Relaxed structures: KBO2

In KBO2, a fraction x of the K atoms was replaced by Li. Every composition used one cell of 8 atoms with 2 of these sites, and the atoms and the lattice relaxed.

KBO2 (I-42d), relaxed in SOGGA (VASP):
{"group": "I-42d", "cell": {"a": 4.851, "c": 6.773}, "sites": [["B", "4b", 0, 0, 0.5], ["K", "4a", 0, 0, 0], ["O", "8d", 0.047, 0.75, 0.625]]}

KBO2 (I-42d), relaxed in r2SCAN+D3(BJ)-ATM (our DFT code):
{"group": "I-42d", "cell": {"a": 4.844, "c": 6.775}, "sites": [["B", "4b", 0, 0, 0.5], ["K", "4a", 0, 0, 0], ["O", "8d", 0.0432, 0.75, 0.625]]}

KLiB2O4 (I-4), unstable to distortion according to a learned potential, relaxed in r2SCAN (our DFT code):
{"group": "I-4", "cell": {"a": 4.688, "c": 6.585}, "sites": [["B", "2b", 0, 0, 0.5], ["B", "2d", 0, 0.5, 0.75], ["K", "2a", 0, 0, 0], ["Li", "2c", 0, 0.5, 0.25], ["O", "8g", 0.0923, 0.7574, 0.6308]]}

KLiB2O4 (I-4), unstable to distortion according to a learned potential, relaxed in PBEsol (our DFT code):
{"group": "I-4", "cell": {"a": 4.681, "c": 6.57}, "sites": [["B", "2b", 0, 0, 0.5], ["B", "2d", 0, 0.5, 0.75], ["K", "2a", 0, 0, 0], ["Li", "2c", 0, 0.5, 0.25], ["O", "8g", 0.095, 0.7577, 0.6311]]}

KLiB2O4 (I-4), unstable to distortion according to a learned potential, relaxed in SOGGA (VASP):
{"group": "I-4", "cell": {"a": 4.685, "c": 6.566}, "sites": [["B", "2b", 0, 0, 0.5], ["B", "2d", 0, 0.5, 0.75], ["K", "2a", 0, 0, 0], ["Li", "2c", 0, 0.5, 0.25], ["O", "8g", 0.0948, 0.7578, 0.6312]]}

KLiB2O4 (I-4), unstable to distortion according to a learned potential, relaxed in r2SCAN+D3(BJ)-ATM (our DFT code):
{"group": "I-4", "cell": {"a": 4.678, "c": 6.565}, "sites": [["B", "2b", 0, 0, 0.5], ["B", "2d", 0, 0.5, 0.75], ["K", "2a", 0, 0, 0], ["Li", "2c", 0, 0.5, 0.25], ["O", "8g", 0.0935, 0.7577, 0.631]]}

LiBO2 (I-42d), relaxed in SOGGA (VASP):
{"group": "I-42d", "cell": {"a": 4.192, "c": 6.509}, "sites": [["B", "4b", 0, 0, 0.5], ["Li", "4a", 0, 0, 0], ["O", "8d", 0.159, 0.75, 0.625]]}

LiBO2 (I-42d), relaxed in r2SCAN+D3(BJ)-ATM (our DFT code):
{"group": "I-42d", "cell": {"a": 4.168, "c": 6.52}, "sites": [["B", "4b", 0, 0, 0.5], ["Li", "4a", 0, 0, 0], ["O", "8d", 0.1597, 0.75, 0.625]]}
